Relaxed structures from a DFT study of CoCp(CO)2 adsorbed on β-Si3N4(0001) with 6.0 NH2 and 6.0 NH per nm²

They can include metastable forms and reference structures, such as a clean host or a free molecule. Learned potentials proposed many of the starting structures, and made any amorphous part.

A slab (C7CoH50N69O2Si45), relaxed in r2SCAN+rVV10 with the first 60 atoms held:
174
Lattice="13.1581 0 0 -6.5791 11.3953 0 0 0 30" pbc="T T F"
H 10.907 0.976 5
H 6.859 1.361 5
H 1.971 1.461 5
H 4.328 4.775 5
H 0.28 5.159 5
H 8.55 5.26 5
H -2.251 8.573 5
H 6.859 8.957 5
H 1.971 9.058 5
H 4.546 1.866 5.36
H -0.657 2.727 5.36
H 9.268 3.005 5.359
H -2.033 5.664 5.36
H 5.922 6.525 5.36
H 2.689 6.803 5.359
H 4.546 9.463 5.36
H -0.657 10.323 5.36
H -3.89 10.602 5.359
N 8.772 0 6.197
Si 10.487 0.212 6.197
Si 7.731 1.379 6.197
Si 1.52 2.207 6.197
N -0.203 2.392 6.197
N 4.609 2.426 6.197
N 8.752 2.779 6.197
N 2.193 3.798 6.197
Si 3.908 4.011 6.197
Si 1.152 5.177 6.197
Si 8.099 6.006 6.197
N -1.97 6.225 6.197
N 6.376 6.191 6.197
N 2.173 6.577 6.197
N -4.386 7.597 6.197
Si -2.672 7.809 6.197
Si 7.731 8.975 6.197
Si 1.52 9.804 6.197
N -0.203 9.989 6.197
N 4.609 10.023 6.197
N -4.406 10.375 6.197
N 4.386 0 7.649
N 10.985 1.02 7.649
N 1.97 1.372 7.649
N 6.782 1.406 7.649
Si 5.059 1.591 7.649
Si -1.152 2.42 7.649
Si 9.251 3.586 7.649
N -2.193 3.799 7.649
N 4.406 4.818 7.649
N 0.203 5.205 7.649
N 8.549 5.171 7.649
Si -1.52 5.389 7.649
Si 5.427 6.218 7.649
Si 2.672 7.384 7.649
N 4.386 7.597 7.649
N -2.173 8.617 7.649
N 1.97 8.969 7.649
N 6.782 9.003 7.649
Si 5.059 9.188 7.649
Si -1.152 10.017 7.649
Si -3.908 11.183 7.649
N 8.771 0 9.129
Si 10.492 0.201 9.102
Si 7.737 1.391 9.103
Si 1.506 2.208 9.103
N -0.218 2.392 9.095
N 4.618 2.413 9.096
N 8.759 2.793 9.095
N 2.194 3.799 9.131
Si 3.914 3.999 9.102
Si 1.159 5.188 9.102
Si 8.085 6.006 9.102
N -1.962 6.211 9.095
N 6.36 6.191 9.096
N 2.182 6.59 9.095
N -4.386 7.597 9.132
Si -2.664 7.797 9.102
Si 7.738 8.987 9.101
Si 1.505 9.806 9.099
N -0.219 9.989 9.094
N 4.617 10.01 9.096
N -4.399 10.389 9.095
N 4.386 0.001 10.649
N 10.99 1.003 10.554
N 1.954 1.377 10.557
N 6.796 1.42 10.558
Si 5.077 1.588 10.559
Si -1.163 2.407 10.556
Si 9.246 3.601 10.557
N -2.193 3.798 10.649
N 4.411 4.802 10.557
N 0.215 5.216 10.556
N 8.532 5.175 10.556
Si -1.504 5.384 10.556
Si 5.416 6.208 10.557
Si 2.666 7.401 10.556
N -2.167 8.6 10.556
N 1.952 8.973 10.551
N 6.794 9.014 10.556
Si 5.074 9.186 10.558
Si -1.163 10.006 10.556
Si -3.911 11.2 10.556
N 4.385 7.598 10.655
N -0.157 2.415 11.936
N 4.564 2.453 11.942
N 8.751 2.727 11.94
N 6.425 6.219 11.939
N -2.014 6.251 11.939
N 2.171 6.519 11.935
N -0.157 10.017 11.937
N 4.57 10.054 11.943
N -4.404 10.322 11.937
Si 10.479 0.232 12.021
Si 7.724 1.363 12.024
Si 1.537 2.205 12.023
Si 3.896 4.024 12.018
Si 1.142 5.156 12.019
Si 8.12 6.007 12.02
Si -2.678 7.824 12.019
Si 7.727 8.959 12.014
Si 1.538 9.81 12.011
N 8.775 0 12.178
N 2.193 3.796 12.185
N -4.383 7.597 12.184
H 4.15 1.82 12.626
H 9.509 2.682 12.62
H -0.509 3.072 12.631
H -2.43 5.618 12.621
H 2.927 6.474 12.616
H 6.091 6.899 12.621
H 4.148 9.425 12.625
H -3.652 10.285 12.624
H -0.491 10.699 12.618
N 10.906 1.141 13.425
N 6.732 1.282 13.435
N 2.094 1.375 13.433
N 4.343 4.931 13.427
N 0.146 5.092 13.43
N 8.678 5.176 13.429
N -2.238 8.726 13.427
N 6.728 8.892 13.432
N 2.1 8.963 13.406
H 6.062 9.646 13.541
H 1.758 0.432 13.572
H 11.884 1.311 13.609
H 6.063 2.023 13.585
H 8.371 4.224 13.567
H 5.331 5.105 13.551
H -0.524 5.833 13.573
H 1.764 8.022 13.55
H -1.26 8.944 13.556
H 10.412 0.87 14.262
H 7.226 1.045 14.284
H 2.008 1.912 14.285
H 3.926 4.583 14.281
H 0.628 4.846 14.283
H 8.624 5.713 14.283
H -2.664 8.403 14.284
H 7.277 8.786 14.276
H 2.134 9.502 14.259
H 4.387 7.47 14.65
C 4.304 7.672 15.707
O 12.97 0.013 15.994
H 2.109 7.826 16.043
C 5.53 10.679 16.225
O 8.83 0.208 16.273
H 6.429 7.821 16.369
C 3.112 7.863 16.442
C 3.057 10.789 16.411
C 5.38 7.865 16.62
Co 4.258 9.58 16.566
C 3.45 8.122 17.82
C 4.85 8.109 17.934
H 2.745 8.318 18.613
H 5.425 8.289 18.828

A slab (C7CoH50N69O2Si45), relaxed in r2SCAN+rVV10 with the first 60 atoms held:
174
Lattice="13.1581 0 0 -6.5791 11.3953 0 0 0 30" pbc="T T F"
H 10.907 0.976 5
H 6.859 1.361 5
H 1.971 1.461 5
H 4.328 4.775 5
H 0.28 5.159 5
H 8.55 5.26 5
H -2.251 8.573 5
H 6.859 8.957 5
H 1.971 9.058 5
H 4.546 1.866 5.36
H -0.657 2.727 5.36
H 9.268 3.005 5.359
H -2.033 5.664 5.36
H 5.922 6.525 5.36
H 2.689 6.803 5.359
H 4.546 9.463 5.36
H -0.657 10.323 5.36
H -3.89 10.602 5.359
N 8.772 0 6.197
Si 10.487 0.212 6.197
Si 7.731 1.379 6.197
Si 1.52 2.207 6.197
N -0.203 2.392 6.197
N 4.609 2.426 6.197
N 8.752 2.779 6.197
N 2.193 3.798 6.197
Si 3.908 4.011 6.197
Si 1.152 5.177 6.197
Si 8.099 6.006 6.197
N -1.97 6.225 6.197
N 6.376 6.191 6.197
N 2.173 6.577 6.197
N -4.386 7.597 6.197
Si -2.672 7.809 6.197
Si 7.731 8.975 6.197
Si 1.52 9.804 6.197
N -0.203 9.989 6.197
N 4.609 10.023 6.197
N -4.406 10.375 6.197
N 4.386 0 7.649
N 10.985 1.02 7.649
N 1.97 1.372 7.649
N 6.782 1.406 7.649
Si 5.059 1.591 7.649
Si -1.152 2.42 7.649
Si 9.251 3.586 7.649
N -2.193 3.799 7.649
N 4.406 4.818 7.649
N 0.203 5.205 7.649
N 8.549 5.171 7.649
Si -1.52 5.389 7.649
Si 5.427 6.218 7.649
Si 2.672 7.384 7.649
N 4.386 7.597 7.649
N -2.173 8.617 7.649
N 1.97 8.969 7.649
N 6.782 9.003 7.649
Si 5.059 9.188 7.649
Si -1.152 10.017 7.649
Si -3.908 11.183 7.649
N 8.773 0.001 9.132
Si 10.494 0.201 9.103
Si 7.738 1.39 9.102
Si 1.506 2.208 9.101
N -0.219 2.391 9.096
N 4.617 2.413 9.095
N 8.76 2.792 9.095
N 2.192 3.798 9.129
Si 3.914 3.999 9.103
Si 1.159 5.189 9.102
Si 8.085 6.006 9.102
N -1.963 6.211 9.095
N 6.36 6.19 9.095
N 2.181 6.591 9.095
N -4.386 7.597 9.132
Si -2.665 7.797 9.102
Si 7.738 8.987 9.102
Si 1.506 9.805 9.102
N -0.219 9.989 9.095
N 4.617 10.01 9.095
N -4.398 10.388 9.094
N 10.993 1.001 10.558
N 1.953 1.374 10.553
N 6.794 1.419 10.557
Si 5.074 1.588 10.558
Si -1.161 2.409 10.56
Si 9.246 3.602 10.556
N -2.193 3.797 10.649
N 4.41 4.802 10.556
N 0.215 5.22 10.555
N 8.533 5.175 10.556
Si -1.504 5.385 10.556
Si 5.417 6.204 10.557
Si 2.669 7.4 10.556
N 4.388 7.597 10.65
N -2.167 8.598 10.557
N 1.953 8.974 10.557
N 6.795 9.019 10.557
Si 5.074 9.183 10.557
Si -1.163 10.005 10.556
Si -3.911 11.196 10.556
N 4.386 0 10.65
N -0.155 2.422 11.943
N 4.563 2.455 11.94
N 8.752 2.725 11.937
N -2.016 6.247 11.939
N 6.423 6.209 11.937
N 2.176 6.527 11.938
N -0.158 10.017 11.94
N 4.557 10.047 11.941
N -4.398 10.313 11.939
Si 10.476 0.228 12.02
Si 7.722 1.364 12.019
Si 1.543 2.214 12.012
Si 3.897 4.029 12.023
Si 1.144 5.166 12.017
Si 8.117 6.002 12.022
Si -2.68 7.819 12.018
Si 7.725 8.952 12.017
Si 1.536 9.806 12.019
N 8.771 0.001 12.186
N 2.192 3.804 12.174
N -4.384 7.593 12.184
H 4.146 1.829 12.627
H 9.508 2.685 12.619
H -0.485 3.108 12.623
H -2.438 5.613 12.618
H 2.936 6.473 12.616
H 6.08 6.877 12.627
H 4.108 9.414 12.605
H -3.629 10.248 12.607
H -0.497 10.697 12.62
N 10.91 1.131 13.426
N 6.721 1.295 13.428
N 2.115 1.37 13.41
N 4.324 4.929 13.433
N 0.149 5.098 13.429
N 8.686 5.175 13.425
N -2.24 8.723 13.428
N 6.714 8.877 13.415
N 2.102 8.974 13.426
H 1.831 0.4 13.456
H -0.532 5.836 13.544
H 5.978 9.561 13.51
H 11.875 1.382 13.585
H 6.055 2.043 13.559
H 8.391 4.223 13.579
H 5.301 5.123 13.596
H 1.799 8.019 13.553
H -1.259 8.925 13.554
H 10.431 0.877 14.277
H 7.221 1.092 14.283
H 1.872 1.85 14.268
H 3.85 4.641 14.278
H 0.679 4.955 14.278
H 8.69 5.711 14.28
H -2.657 8.377 14.281
H 7.168 8.663 14.29
H 2.021 9.505 14.282
H 6.666 11.163 14.949
O -2.07 3.743 15.825
C 0.179 0.099 15.972
C -1.175 3.086 16.118
H 2.37 0.391 16.226
O 2.051 4.198 16.189
C 1.285 3.352 16.362
C 1.375 0.427 16.647
Co 0.149 2.096 16.597
H 11.217 0.23 16.66
C 12.266 0.351 16.88
C 1.046 0.835 17.991
C -0.351 0.77 18.141
H 1.755 1.156 18.739
H 12.241 1.026 19.021

A slab (C7CoH50N69O2Si45), relaxed in r2SCAN+rVV10 with the first 60 atoms held:
174
Lattice="13.1581 0 0 -6.5791 11.3953 0 0 0 30" pbc="T T F"
H 10.907 0.976 5
H 6.859 1.361 5
H 1.971 1.461 5
H 4.328 4.775 5
H 0.28 5.159 5
H 8.55 5.26 5
H -2.251 8.573 5
H 6.859 8.957 5
H 1.971 9.058 5
H 4.546 1.866 5.36
H -0.657 2.727 5.36
H 9.268 3.005 5.359
H -2.033 5.664 5.36
H 5.922 6.525 5.36
H 2.689 6.803 5.359
H 4.546 9.463 5.36
H -0.657 10.323 5.36
H -3.89 10.602 5.359
N 8.772 0 6.197
Si 10.487 0.212 6.197
Si 7.731 1.379 6.197
Si 1.52 2.207 6.197
N -0.203 2.392 6.197
N 4.609 2.426 6.197
N 8.752 2.779 6.197
N 2.193 3.798 6.197
Si 3.908 4.011 6.197
Si 1.152 5.177 6.197
Si 8.099 6.006 6.197
N -1.97 6.225 6.197
N 6.376 6.191 6.197
N 2.173 6.577 6.197
N -4.386 7.597 6.197
Si -2.672 7.809 6.197
Si 7.731 8.975 6.197
Si 1.52 9.804 6.197
N -0.203 9.989 6.197
N 4.609 10.023 6.197
N -4.406 10.375 6.197
N 4.386 0 7.649
N 10.985 1.02 7.649
N 1.97 1.372 7.649
N 6.782 1.406 7.649
Si 5.059 1.591 7.649
Si -1.152 2.42 7.649
Si 9.251 3.586 7.649
N -2.193 3.799 7.649
N 4.406 4.818 7.649
N 0.203 5.205 7.649
N 8.549 5.171 7.649
Si -1.52 5.389 7.649
Si 5.427 6.218 7.649
Si 2.672 7.384 7.649
N 4.386 7.597 7.649
N -2.173 8.617 7.649
N 1.97 8.969 7.649
N 6.782 9.003 7.649
Si 5.059 9.188 7.649
Si -1.152 10.017 7.649
Si -3.908 11.183 7.649
N 8.772 0 9.131
Si 10.493 0.2 9.102
Si 7.738 1.39 9.102
Si 1.506 2.208 9.103
N -0.22 2.392 9.096
N 4.617 2.413 9.095
N 8.761 2.792 9.095
N 2.192 3.799 9.132
Si 3.914 3.999 9.102
Si 1.158 5.189 9.102
Si 8.085 6.007 9.1
N -1.963 6.211 9.095
N 6.36 6.19 9.094
N 2.179 6.591 9.095
N -4.386 7.597 9.129
Si -2.665 7.798 9.102
Si 7.738 8.988 9.102
Si 1.506 9.805 9.102
N -0.219 9.99 9.094
N 4.617 10.01 9.094
N -4.399 10.39 9.096
N 4.386 0.001 10.649
N 10.991 1.001 10.557
N 1.953 1.378 10.558
N 6.795 1.422 10.558
Si 5.075 1.588 10.557
Si -1.163 2.407 10.558
Si 9.245 3.602 10.557
N 4.411 4.801 10.557
N 0.214 5.218 10.558
N 8.53 5.174 10.554
Si -1.506 5.387 10.557
Si 5.414 6.207 10.555
Si 2.666 7.401 10.556
N 4.385 7.597 10.645
N -2.168 8.601 10.555
N 1.952 8.974 10.556
N 6.795 9.018 10.556
Si 5.076 9.183 10.555
Si -1.163 10.006 10.556
Si -3.912 11.199 10.558
N -2.194 3.798 10.656
N -0.156 2.42 11.94
N 4.563 2.454 11.94
N 8.754 2.724 11.94
N 6.419 6.224 11.936
N -2.02 6.254 11.938
N 2.175 6.524 11.938
N -0.156 10.018 11.936
N 4.563 10.045 11.937
N -4.407 10.326 11.941
Si 10.478 0.22 12.018
Si 7.723 1.36 12.02
Si 1.539 2.209 12.022
Si 3.898 4.027 12.021
Si 1.145 5.163 12.019
Si 8.114 6.017 12.009
Si -2.682 7.831 12.022
Si 7.722 8.963 12.021
Si 1.537 9.805 12.02
N 8.773 -0.001 12.184
N 2.193 3.8 12.188
N -4.386 7.601 12.175
H 4.146 1.82 12.621
H 9.517 2.663 12.613
H -0.494 3.094 12.626
H -2.451 5.628 12.617
H 2.932 6.481 12.62
H 6.085 6.908 12.615
H 4.153 9.412 12.623
H -3.651 10.278 12.623
H -0.502 10.686 12.624
N 10.921 1.118 13.424
N 6.727 1.294 13.431
N 2.1 1.38 13.43
N 4.338 4.931 13.427
N 0.141 5.108 13.432
N 8.664 5.172 13.417
N -2.246 8.731 13.427
N 6.729 8.883 13.433
N 2.098 8.974 13.428
H 8.319 4.225 13.511
H -0.514 5.872 13.538
H 1.793 0.429 13.574
H 11.9 1.319 13.569
H 6.053 2.032 13.574
H 5.315 5.151 13.556
H 1.782 8.026 13.568
H -1.267 8.936 13.563
H 6.065 9.629 13.584
H 10.473 0.828 14.282
H 7.207 1.046 14.284
H 2.062 1.919 14.283
H 3.909 4.616 14.285
H 0.667 4.975 14.286
H 8.547 5.7 14.272
H -2.679 8.409 14.282
H 7.231 8.656 14.28
H 2.045 9.512 14.282
H -2.241 3.965 14.38
C 10.852 3.541 15.369
H 8.632 3.386 15.677
H -0.176 3.317 15.974
C 9.627 3.231 16.064
O -3.455 7.135 16.096
C -1.222 3.208 16.209
C -3.029 6.141 16.501
Co -2.435 4.657 17.109
C 9.956 2.724 17.336
C 11.387 2.746 17.443
H 9.266 2.418 18.107
H -1.206 2.448 18.313
C -1.922 5.364 18.587
O -1.575 5.84 19.576

A slab (C7CoH50N69O2Si45), relaxed in r2SCAN+rVV10 with the first 60 atoms held:
174
Lattice="13.1581 0 0 -6.5791 11.3953 0 0 0 30" pbc="T T F"
H 10.907 0.976 5
H 6.859 1.361 5
H 1.971 1.461 5
H 4.328 4.775 5
H 0.28 5.159 5
H 8.55 5.26 5
H -2.251 8.573 5
H 6.859 8.957 5
H 1.971 9.058 5
H 4.546 1.866 5.36
H -0.657 2.727 5.36
H 9.268 3.005 5.359
H -2.033 5.664 5.36
H 5.922 6.525 5.36
H 2.689 6.803 5.359
H 4.546 9.463 5.36
H -0.657 10.323 5.36
H -3.89 10.602 5.359
N 8.772 0 6.197
Si 10.487 0.212 6.197
Si 7.731 1.379 6.197
Si 1.52 2.207 6.197
N -0.203 2.392 6.197
N 4.609 2.426 6.197
N 8.752 2.779 6.197
N 2.193 3.798 6.197
Si 3.908 4.011 6.197
Si 1.152 5.177 6.197
Si 8.099 6.006 6.197
N -1.97 6.225 6.197
N 6.376 6.191 6.197
N 2.173 6.577 6.197
N -4.386 7.597 6.197
Si -2.672 7.809 6.197
Si 7.731 8.975 6.197
Si 1.52 9.804 6.197
N -0.203 9.989 6.197
N 4.609 10.023 6.197
N -4.406 10.375 6.197
N 4.386 0 7.649
N 10.985 1.02 7.649
N 1.97 1.372 7.649
N 6.782 1.406 7.649
Si 5.059 1.591 7.649
Si -1.152 2.42 7.649
Si 9.251 3.586 7.649
N -2.193 3.799 7.649
N 4.406 4.818 7.649
N 0.203 5.205 7.649
N 8.549 5.171 7.649
Si -1.52 5.389 7.649
Si 5.427 6.218 7.649
Si 2.672 7.384 7.649
N 4.386 7.597 7.649
N -2.173 8.617 7.649
N 1.97 8.969 7.649
N 6.782 9.003 7.649
Si 5.059 9.188 7.649
Si -1.152 10.017 7.649
Si -3.908 11.183 7.649
N 8.772 0 9.129
Si 10.492 0.2 9.1
Si 7.738 1.39 9.102
Si 1.506 2.209 9.102
N -0.219 2.393 9.095
N 4.617 2.413 9.095
N 8.761 2.792 9.095
N 2.192 3.799 9.131
Si 3.914 3.999 9.103
Si 1.159 5.19 9.102
Si 8.085 6.007 9.101
N -1.962 6.211 9.096
N 6.36 6.19 9.095
N 2.18 6.592 9.096
N -4.386 7.598 9.131
Si -2.665 7.798 9.102
Si 7.738 8.988 9.102
Si 1.506 9.805 9.103
N -0.219 9.988 9.095
N 4.617 10.01 9.094
N -4.399 10.39 9.095
N 4.387 0.001 10.649
N 10.99 1.003 10.552
N 1.954 1.378 10.556
N 6.795 1.42 10.555
Si 5.076 1.588 10.557
Si -1.163 2.407 10.556
Si 9.245 3.601 10.558
N 4.409 4.802 10.557
N 0.215 5.219 10.557
N 8.534 5.176 10.555
Si -1.505 5.386 10.558
Si 5.414 6.207 10.555
Si 2.666 7.402 10.558
N 4.385 7.598 10.648
N -2.169 8.601 10.556
N 1.951 8.975 10.558
N 6.794 9.018 10.556
Si 5.074 9.184 10.556
Si -1.162 10.006 10.557
Si -3.911 11.2 10.556
N -2.193 3.798 10.656
N -0.153 2.418 11.936
N 4.566 2.456 11.936
N 8.747 2.729 11.942
N 6.421 6.221 11.936
N -2.02 6.253 11.939
N 2.174 6.526 11.942
N -0.158 10.014 11.94
N 4.561 10.049 11.937
N -4.406 10.325 11.939
Si 10.473 0.226 12.012
Si 7.718 1.364 12.022
Si 1.543 2.21 12.019
Si 3.901 4.027 12.023
Si 1.147 5.162 12.018
Si 8.114 6.012 12.012
Si -2.684 7.827 12.019
Si 7.721 8.963 12.019
Si 1.537 9.807 12.024
N 8.77 0.004 12.179
N 2.195 3.8 12.185
N -4.388 7.6 12.183
H 4.172 1.823 12.63
H 9.502 2.678 12.626
H -0.489 3.098 12.616
H -2.444 5.625 12.621
H 2.929 6.483 12.625
H 6.076 6.89 12.623
H 4.138 9.419 12.618
H -3.65 10.281 12.621
H -0.499 10.694 12.62
N 10.926 1.132 13.411
N 6.719 1.283 13.427
N 2.097 1.38 13.43
N 4.341 4.925 13.432
N 0.139 5.096 13.426
N 8.669 5.18 13.429
N -2.244 8.727 13.429
N 6.72 8.893 13.427
N 2.103 8.989 13.435
H 8.357 4.223 13.533
H 1.79 0.429 13.573
H 11.911 1.305 13.553
H 6.08 2.043 13.608
H 5.325 5.106 13.573
H -0.508 5.862 13.551
H 1.795 8.039 13.586
H -1.266 8.936 13.568
H 6.042 9.63 13.557
H 10.453 0.865 14.262
H 7.197 0.989 14.266
H 2.068 1.921 14.283
H 3.917 4.586 14.285
H 0.645 4.905 14.281
H 8.47 5.703 14.272
H -2.684 8.415 14.283
H 7.212 8.683 14.284
H 2.058 9.536 14.284
H -2.036 3.835 14.568
C 10.981 3.745 15.633
O 6.662 3.805 16.045
H 11.874 1.762 16.116
H 9.855 5.592 16.158
O 8.55 0.12 16.264
C 7.729 3.425 16.256
C 8.858 1.224 16.402
C 11.371 2.656 16.452
C 10.307 4.666 16.478
Co 9.322 2.863 16.552
C 10.987 2.934 17.814
C 10.336 4.177 17.832
H 11.147 2.282 18.659
H 9.903 4.664 18.69
